Relaxed surfaces of Zr5Al3C (P63/mcm)

Miller indices refer to the conventional cell with roughly a = 8.3 Å, c = 5.6 Å. A slab's termination, or an adsorbate's site, needn't be the most stable one. Unless it was free, the lattice is the bulk crystal's, which may come from another functional.

A (11-22) slab (30 Al, 10 C and 50 Zr atoms), relaxed in r2SCAN with the first 24 atoms held:
90
Lattice="10.0427 0 0 0 14.406 0 0 0 25.7289" pbc="T T F"
Zr 1.267 5.597 11.179
Al 6.203 7.203 11.237
Zr 1.267 8.809 11.179
Al 9.858 0 12.161
Zr 4.752 1.606 12.219
Zr 4.752 12.8 12.219
Al 9.161 4.316 12.633
Al 9.161 10.09 12.633
Zr 9.005 7.203 12.738
C 6.309 0 12.864
Zr 1.287 2.401 12.864
Zr 6.309 4.802 12.864
C 1.287 7.203 12.864
Zr 6.309 9.604 12.864
Zr 1.287 12.005 12.864
Zr 3.612 7.203 12.99
Al 3.456 4.316 13.096
Al 3.456 10.09 13.096
Zr 7.865 1.606 13.51
Zr 7.865 12.8 13.51
Al 2.759 0 13.568
Zr 1.308 5.597 14.549
Al 6.414 7.203 14.492
Zr 1.308 8.809 14.549
Al 6.649 0 7.613
Zr 1.621 1.626 7.883
Zr 1.621 12.78 7.883
C 3.063 0 8.137
Zr 8.173 2.276 8.085
Zr 3.114 4.647 8.072
Zr 3.114 9.759 8.072
Zr 8.173 12.13 8.085
Al 6.053 4.181 8.189
Al 6.053 10.225 8.189
Zr 5.919 7.203 8.294
Zr 0.193 7.203 8.424
C 8.001 7.203 8.433
Al 0.37 4.237 8.49
Al 0.37 10.169 8.49
Zr 4.625 1.575 8.898
Zr 4.625 12.831 8.898
Al 9.599 0 9.002
Al 3.07 7.203 9.43
Zr 8.178 5.52 9.929
Zr 8.178 8.886 9.929
Al 2.507 2.944 10.283
Al 2.507 11.462 10.283
Zr 2.351 0 10.534
C 4.666 0 10.528
Zr 4.602 4.969 10.476
C 9.731 7.203 10.548
Zr 4.602 9.437 10.476
Zr 7.03 0 10.639
Zr 9.655 2.415 10.551
Al 6.785 2.922 10.611
Al 6.785 11.484 10.611
Zr 9.655 11.991 10.551
Zr 5.588 0 15.09
Al 5.833 2.922 15.118
Al 5.833 11.484 15.118
Zr 0.224 0 15.194
C 7.952 0 15.201
Zr 2.962 2.415 15.178
C 2.887 7.203 15.181
Zr 2.962 11.991 15.178
Zr 8.015 4.969 15.253
Zr 8.015 9.437 15.253
Al 0.068 2.944 15.446
Al 0.068 11.462 15.446
Zr 4.439 5.52 15.8
Zr 4.439 8.886 15.8
Al 9.547 7.203 16.299
Al 3.018 0 16.727
Zr 7.993 1.575 16.831
Zr 7.993 12.831 16.831
Al 2.204 4.237 17.238
Al 2.204 10.169 17.238
Zr 2.381 7.203 17.305
C 4.616 7.203 17.296
Zr 6.698 7.203 17.435
Al 6.565 4.181 17.54
Al 6.565 10.225 17.54
C 9.555 0 17.592
Zr 4.445 2.276 17.644
Zr 4.445 12.13 17.644
Zr 9.503 4.647 17.656
Zr 9.503 9.759 17.656
Zr 0.954 1.626 17.846
Zr 0.954 12.78 17.846
Al 5.968 0 18.116

A (10-10) slab (12 Al, 4 C and 20 Zr atoms), relaxed in r2SCAN with the first 12 atoms held:
36
Lattice="5.6283 0 0 0 8.3173 0 0 0 27.9775" pbc="T T F"
Zr 4.221 3.231 11.993
Zr 1.407 5.086 11.993
Zr 0 0 12.788
Zr 2.814 0 12.788
Al 1.407 2.492 13.274
Al 4.221 5.826 13.274
Al 4.221 1.667 14.703
Al 1.407 6.65 14.703
Zr 0 4.159 15.189
Zr 2.814 4.159 15.189
Zr 1.407 0.927 15.984
Zr 4.221 7.39 15.984
Al 1.407 2.485 7.49
Al 4.221 5.832 7.49
Zr 0 0 7.98
Zr 2.814 0 7.98
Zr 4.221 3.226 8.808
Zr 1.407 5.092 8.808
Al 4.221 0.816 10.368
Zr 1.407 2.297 10.389
C 0 4.159 10.376
C 2.814 4.159 10.376
Zr 4.221 6.021 10.389
Al 1.407 7.502 10.368
C 0 0 17.602
C 2.814 0 17.602
Zr 4.221 1.862 17.589
Al 1.407 3.343 17.609
Al 4.221 4.974 17.609
Zr 1.407 6.455 17.589
Zr 1.407 0.933 19.17
Zr 4.221 7.384 19.17
Zr 0 4.159 19.998
Zr 2.814 4.159 19.998
Al 4.221 1.674 20.487
Al 1.407 6.644 20.487

A (21-31) slab (30 Al, 10 C and 50 Zr atoms), relaxed in r2SCAN with the first 29 atoms held:
90
Lattice="10.0427 0 0 2.8644 13.6997 0 0 0 26.8844" pbc="T T F"
Zr 3.134 1.687 11.287
Zr 6.598 0.72 11.623
Al 8.281 5.349 11.662
C 4.731 5.948 12.032
Al 11.224 6.546 12.402
Zr 2.864 11.175 12.44
Zr 8.176 2.703 12.849
Zr 6.329 10.208 12.777
Al 0.985 2.25 13.141
Zr 3.175 4.554 13.059
Al 7.294 13.217 13.131
Zr 3.984 7.823 13.191
C 6.309 7.93 13.257
Zr 8.633 8.037 13.324
Al 5.323 2.644 13.384
Al 11.632 13.61 13.374
Zr 9.442 11.306 13.456
Zr 6.288 5.652 13.738
Zr 4.442 13.157 13.666
Zr 9.753 4.685 14.074
Al 11.435 9.315 14.113
C 7.886 9.913 14.483
Zr 3.154 1.44 14.891
Al 4.336 10.511 14.852
Zr 6.619 0.473 15.228
Zr 11.33 6.668 15.3
Zr 6.329 8.519 15.509
Al 7.584 3.482 15.582
Al 4.139 6.215 15.592
Al 8.015 12.706 7.638
Zr 6.614 3.056 7.653
Zr 10.113 2.303 8.009
Zr 4.885 8.297 7.994
Al 11.132 5.315 8.174
C 2.88 13.679 8.233
Zr 7.835 0.065 8.432
Al 7.726 8.264 8.392
Zr 2.296 0.139 8.489
Al 5.367 5.54 8.467
Zr 9.759 10.449 8.493
Al 2.075 8.586 8.602
Zr 3.165 3.383 8.691
Zr 8.192 5.26 8.675
Zr 2.957 11.519 8.908
Zr 6.229 10.607 9.028
Al 5.088 1.274 9.169
C 1.57 1.978 9.567
Al 8.127 2.651 9.981
Zr 9.837 7.152 9.962
Zr 3.188 6.237 10.316
Zr 7.866 12.324 10.452
Al 4.083 9.236 10.563
Zr 10.057 0.625 10.704
Al 10.837 12.087 10.679
Zr 0.829 3.895 10.772
C 3.168 3.938 10.825
Al 8.36 9.52 10.837
Zr 5.522 4.049 10.885
Al 4.989 12.388 10.925
Zr 6.246 7.316 10.971
Zr 11.226 9.261 11.242
Al 1.788 3.764 15.632
Zr 7.084 11.804 15.658
C 9.43 11.911 15.695
Zr 9.699 1.529 15.78
Zr 11.786 11.969 15.751
Al 8.483 6.601 15.877
Zr 4.708 3.524 16.124
Zr 9.41 9.602 16.174
Al 4.5 13.281 16.544
Zr 2.988 8.716 16.574
C 8.162 0.163 16.967
Al 4.665 0.932 17.392
C 1.836 4.381 17.55
Zr 9.723 4.392 17.54
Zr 6.366 5.392 17.459
Zr 9.432 12.46 17.819
Zr 4.27 10.766 17.886
Zr 7.473 2.045 18.011
Zr 1.961 2.241 18.026
Al 7.102 10.103 18.026
Al 10.88 7.635 18.066
C 9.766 2.21 18.202
Zr 3.154 5.743 18.306
Al 5.27 7.933 18.28
Al 11.414 10.41 18.309
Zr 8.123 7.458 18.534
Zr 12.545 13.613 18.494
Zr 6.077 12.714 18.807
Al 4.785 3.241 18.969

A (11-20) slab (18 Al, 6 C and 30 Zr atoms), relaxed in r2SCAN with the first 18 atoms held:
54
Lattice="5.6283 0 0 0 14.406 0 0 0 27.0263" pbc="T T F"
Zr 4.221 7.203 11.659
Al 4.221 4.316 11.846
Al 4.221 10.09 11.846
Zr 1.407 5.597 12.586
Zr 1.407 8.809 12.586
Al 4.221 0 12.688
Zr 0 2.401 13.513
Zr 2.814 2.401 13.513
C 0 7.203 13.513
C 2.814 7.203 13.513
Zr 0 12.005 13.513
Zr 2.814 12.005 13.513
Al 1.407 0 14.338
Zr 4.221 5.597 14.44
Zr 4.221 8.809 14.44
Al 1.407 4.316 15.18
Al 1.407 10.09 15.18
Zr 1.407 7.203 15.368
Al 4.221 2.841 7.642
Al 4.221 11.565 7.642
Zr 4.221 0 7.666
Zr 1.407 1.601 8.503
Zr 1.407 12.805 8.503
Al 4.221 7.203 8.569
Zr 2.887 4.747 9.325
Zr 5.555 4.747 9.325
Zr 2.887 9.659 9.325
Zr 5.555 9.659 9.325
C 0.005 0 9.353
C 2.81 0 9.353
Al 1.407 7.203 10.141
Zr 4.221 1.628 10.339
Zr 4.221 12.778 10.339
Al 1.407 2.902 11.028
Al 1.407 11.504 11.028
Zr 1.407 0 11.241
Zr 4.221 0 15.785
Al 4.221 2.902 15.998
Al 4.221 11.504 15.998
Zr 1.407 1.628 16.687
Zr 1.407 12.778 16.687
Al 4.221 7.203 16.886
C 2.819 0 17.674
C 5.624 0 17.674
Zr 0.073 4.747 17.701
Zr 2.741 4.747 17.701
Zr 0.073 9.659 17.701
Zr 2.741 9.659 17.701
Zr 4.221 1.601 18.523
Al 1.407 7.203 18.457
Zr 4.221 12.805 18.523
Zr 1.407 0 19.361
Al 1.407 2.841 19.384
Al 1.407 11.565 19.384

A (11-21) slab (24 Al, 8 C and 40 Zr atoms), relaxed in r2SCAN with the first 26 atoms held:
72
Lattice="10.0427 0 0 -0.2899 10.0385 0 0 0 27.4521" pbc="T T F"
Zr 9.442 9.719 11.952
Al 7.584 1.612 12.103
Al 1.393 7.627 12.103
Al 1.879 1.934 12.435
Zr 4.731 1.424 12.607
Zr 1.287 4.771 12.607
C 7.886 8.117 12.607
Al 4.139 4.261 12.78
Al 8.478 4.583 13.112
Al 4.336 8.606 13.112
Zr 6.329 6.515 13.263
Zr 9.442 7.414 14.189
Zr 7.138 9.652 14.189
Zr 6.309 3.048 14.28
Zr 2.864 6.394 14.28
C 9.463 9.74 14.28
Zr 9.773 2.028 14.37
Zr 1.745 9.828 14.37
Zr 2.844 2.927 15.297
Al 4.837 0.835 15.448
Al 0.695 4.859 15.448
Al 5.034 5.181 15.779
C 1.287 1.325 15.952
Zr 7.886 4.671 15.952
Zr 4.442 8.017 15.952
Al 7.294 7.507 16.125
C 3.157 3.249 7.488
Zr 9.687 6.425 7.719
Zr 6.143 9.868 7.719
Zr 3.283 1.053 7.78
Zr 0.958 3.312 7.78
Zr 5.438 3.367 7.828
Zr 3.208 5.533 7.828
Al 8.198 4.3 8.634
Al 4.061 8.319 8.634
Zr 6.319 6.504 8.759
Al 8.423 8.67 8.99
Zr 8.137 1.468 9.253
C 4.719 4.857 9.258
Zr 1.232 8.176 9.253
Al 1.036 1.066 9.495
Al 5.347 1.387 9.815
Al 1.232 5.384 9.815
Zr 3.179 3.272 10.065
Zr 9.707 3.169 10.859
Zr 6.301 4.143 10.898
Zr 3.96 6.418 10.898
Zr 2.888 9.795 10.859
C 6.292 6.477 10.951
Zr 8.657 6.572 11.017
Zr 6.32 8.843 11.017
Al 7.818 1.847 16.574
Al 1.62 7.868 16.574
Zr 9.483 9.761 16.578
Zr 2.822 0.621 17.493
Zr 0.539 2.838 17.493
C 2.876 2.96 17.593
Zr 5.255 2.963 17.696
Zr 2.81 5.339 17.696
Zr 9.454 6.382 17.664
Zr 6.106 9.635 17.664
Zr 5.911 6.084 18.515
Al 8.067 4.011 18.715
Al 3.776 8.179 18.715
C 4.491 4.623 19.103
Al 8.322 8.566 19.145
Al 0.578 0.595 19.334
Zr 7.866 1.3 19.426
Zr 1.072 7.9 19.426
Al 4.785 0.691 19.665
Zr 3.065 3.155 19.742
Al 0.552 4.803 19.665

A (10-12) slab (24 Al, 8 C and 40 Zr atoms), relaxed in r2SCAN with the first 28 atoms held:
72
Lattice="8.3173 0 0 0 15.4664 0 0 0 25.2249" pbc="T T F"
Zr 0.927 3.032 10.847
Zr 3.231 10.765 10.847
Zr 0 6.521 10.995
Zr 4.159 14.254 10.995
Al 3.334 1.536 11.432
Zr 6.463 1.536 11.432
Al 0.825 9.269 11.432
Zr 6.013 9.269 11.432
Zr 4.159 4.285 11.869
Zr 0 12.018 11.869
Zr 0.927 0.04 12.016
Zr 3.231 7.773 12.016
Al 5.826 6.58 12.482
Al 6.65 14.313 12.482
C 0 2.048 12.742
C 4.159 9.781 12.742
Al 1.667 5.249 13.002
Al 2.492 12.983 13.002
Zr 7.39 4.056 13.469
Zr 5.086 11.789 13.469
Zr 0 7.545 13.616
Zr 4.159 15.278 13.616
Zr 1.854 2.56 14.053
Al 4.983 2.56 14.053
Zr 2.304 10.293 14.053
Al 7.493 10.293 14.053
Zr 4.159 5.309 14.49
Zr 0 13.042 14.49
Al 1.713 3.361 7.948
Al 2.445 11.094 7.948
Zr 7.368 2.228 8.352
Zr 8.195 5.388 8.401
Zr 5.108 9.962 8.352
Zr 4.281 13.121 8.401
C 0.006 0.38 8.495
C 4.153 8.114 8.495
Al 5.011 0.489 8.809
Al 7.465 8.222 8.809
Zr 2.047 0.546 8.98
Zr 2.112 8.279 8.98
Zr 4.248 3.159 9.201
Zr 8.228 10.892 9.201
Zr 5.148 6.614 9.633
Zr 7.328 14.347 9.633
Al 2.422 5.416 9.814
Al 1.736 13.149 9.814
C 0.013 0.964 9.965
C 4.146 8.698 9.965
Al 6.654 4.202 10.438
Al 5.822 11.935 10.438
Zr 7.372 1.022 14.583
Zr 5.104 8.755 14.583
Al 2.49 7.622 15.094
Al 1.669 15.355 15.094
C 8.301 3.13 15.461
C 4.175 10.863 15.461
Al 6.618 6.391 15.748
Al 5.858 14.124 15.748
Zr 0.981 5.155 15.81
Zr 3.178 12.888 15.81
Zr 4.058 0.955 16.319
Zr 0.101 8.688 16.319
Zr 6.329 3.532 16.429
Zr 6.147 11.265 16.429
Al 3.28 3.637 16.728
Al 0.878 11.37 16.728
Zr 0.924 1.985 17.049
Zr 3.234 9.718 17.049
Zr 4.041 6.448 17.128
Zr 0.117 14.181 17.128
Al 6.675 0.864 17.509
Al 5.801 8.597 17.509

A (21-32) slab (36 Al, 12 C and 60 Zr atoms), relaxed in r2SCAN with the first 41 atoms held:
108
Lattice="10.0427 0 0 3.734 17.1594 0 0 0 26.8103" pbc="T T F"
Al 8.163 0.301 11.413
Zr 3.713 7.329 11.373
Al 9.151 14.027 11.422
Zr 7.178 8.347 11.484
Zr 9.045 16.927 11.484
Zr 8.755 3.049 12.136
Zr 10.622 11.629 12.136
Al 5.903 2.515 12.206
Al 8.65 5.949 12.198
Zr 4.045 12.647 12.246
Zr 10.643 8.03 12.457
Al 1.565 2.767 12.594
Zr 6.348 14.842 12.682
C 2.157 6.331 12.788
C 4.024 14.911 12.788
Zr 11.742 14.979 12.894
Al 2.749 9.896 12.982
Zr 3.713 4.632 13.118
Zr 0.269 0.015 13.33
Zr 3.734 1.034 13.44
Al 5.707 6.713 13.378
Zr 5.601 9.613 13.44
Al 8.453 10.147 13.37
Zr 7.178 4.315 14.092
Zr 9.045 12.895 14.092
Zr 10.643 5.334 14.203
Al 6.193 12.361 14.163
Al 8.94 15.795 14.154
Zr 7.199 0.717 14.414
Zr 2.904 7.529 14.639
Al 11.897 12.613 14.551
C 10.622 7.597 14.745
C 12.489 16.177 14.745
Al 9.347 2.582 14.939
Zr 8.298 7.666 14.85
Zr 4.003 14.478 15.075
Al 5.009 2.834 15.327
Zr 10.602 9.861 15.287
Al 5.996 16.559 15.335
Zr 2.157 2.3 15.397
Zr 4.024 10.879 15.397
Zr 12.187 14.46 7.597
Al 4.839 15.143 7.692
Al 12.196 11.699 7.757
Zr 1.696 0.69 8.15
Zr 3.901 9.21 8.231
Al 1.354 3.767 8.484
Al 12.717 17.116 8.467
Zr 7.032 10.192 8.61
Zr 3.934 5.318 8.701
C 7.226 12.365 8.795
Al 4.419 0.228 8.852
Zr 9.463 12.419 8.956
Zr 4.864 12.489 9.013
C 5.36 3.699 9.087
Al 5.951 7.433 9.07
Al 1.769 7.512 9.309
Zr 6.735 2.12 9.36
Zr 7.112 14.604 9.438
Zr 8.956 7.212 9.478
Zr 10.514 15.623 9.508
Al 8.865 4.363 9.592
Zr 12.114 10.191 10.134
Zr 10.321 1.828 10.191
Al 12.08 13.205 10.154
Zr 3.644 2.775 10.3
Al 9.239 9.91 10.364
Zr 4.007 15.331 10.54
Al 4.949 10.105 10.664
Zr 6.138 5.025 10.767
C 5.602 13.638 10.811
Al 2.454 0.053 10.918
C 3.766 5.054 10.87
Zr 1.41 5.166 11.008
Zr 7.127 11.947 11.267
Zr 5.487 5.595 16.036
Al 5.503 8.474 16.085
Zr 7.523 14.18 16.137
Zr 10.898 15.166 16.132
Zr 7.492 10.568 16.236
Al 2.624 5.073 16.326
Zr 9.512 0.203 16.536
Al 8.398 5.301 16.616
C 7.165 0.29 16.664
C 9.038 8.857 16.746
Zr 4.802 0.319 16.75
Al 9.69 12.355 16.799
Zr 10.628 7.181 16.909
Zr 7.211 2.553 17.095
Al 5.373 12.626 17.173
Zr 10.473 3.49 17.442
Al 2.55 9.273 17.411
Zr 12.496 12.231 17.4
Al 2.11 1.007 17.866
Zr 4.126 6.94 18.046
Zr 7.474 7.92 18.02
Zr 5.631 15.328 18.023
Zr 4.209 3.174 18.107
Al 12.868 14.929 18.17
Zr 9.753 10.071 18.429
C 5.661 1.684 18.473
Zr 5.28 10.121 18.484
Al 6.455 5.122 18.593
Al 8.606 15.235 18.569
C 7.47 10.131 18.746
Zr 7.023 0.014 18.794
Zr 7.618 12.353 18.872
Zr 10.613 13.432 19.187

A (20-21) slab (24 Al, 8 C and 40 Zr atoms), relaxed in r2SCAN with the first 27 atoms held:
72
Lattice="8.3173 0 0 4.1586 13.3639 0 0 0 26.9776" pbc="T T F"
Al 3.334 8.296 11.292
Zr 6.463 8.296 11.292
Zr 7.39 11.532 11.456
Zr 4.159 13.146 11.545
Al 2.492 1.229 11.894
C 8.317 9.482 12.05
Al 1.667 4.37 12.207
Zr 4.159 5.817 12.556
Zr 9.245 7.431 12.645
Al 4.983 10.667 12.809
Zr 10.172 10.667 12.809
Zr 5.086 0.539 12.973
Zr 8.317 2.153 13.062
Al 5.826 3.6 13.41
C 8.317 11.852 13.567
Al 6.65 6.74 13.724
Zr 4.159 8.187 14.073
Zr 7.39 9.801 14.162
Zr 6.463 13.037 14.326
Al 11.651 13.037 14.326
Zr 3.231 2.909 14.49
Zr 8.317 4.523 14.578
Al 2.492 5.97 14.927
C 4.159 0.858 15.084
Al 9.984 9.111 15.241
Zr 4.159 10.558 15.59
Zr 9.245 12.172 15.678
Al 10.662 10.618 7.871
Zr 8.174 11.879 8.148
Zr 11.628 13.297 8.289
Zr 6.427 3.858 8.438
Al 3.49 3.989 8.397
Zr 4.023 8.245 8.498
Zr 7.539 6.822 8.585
C 6.9 1.848 8.767
Al 6.58 9.643 8.765
C 8.355 4.768 8.917
Zr 4.568 1.174 9.295
Al 6.046 13.325 9.4
Zr 0.89 2.813 9.611
Al 4.968 5.94 9.789
Zr 1.858 5.952 9.849
Zr 9.243 9.18 10
Zr 4.308 10.746 10.005
Al 10.017 12.069 10.29
C 8.332 7.083 10.556
Al 6.715 2.166 10.798
Zr 4.166 3.378 11.037
Zr 7.363 5.084 11.248
Zr 6.044 2.051 15.806
Al 0.789 2.004 15.871
Zr 5.102 5.291 15.893
Zr 8.268 6.949 16.08
Al 5.759 8.302 16.436
C 4.156 3.256 16.583
Al 6.659 11.527 16.823
Zr 3.237 1.152 17.144
Zr 4.017 12.901 17.17
Zr 2.288 4.37 17.276
Al 7.455 4.424 17.401
Zr 3.13 7.492 17.416
Zr 8.176 9.149 17.78
Al 10.752 10.412 17.807
C 4.086 5.614 18.206
Al 5.908 0.727 18.353
Zr 8.494 2.062 18.628
Zr 4.942 3.576 18.55
Zr 5.948 6.654 18.657
Zr 5.209 9.979 18.701
Al 8.893 6.288 18.751
Zr 8.555 11.79 18.958
Al 5.921 12.786 19.201
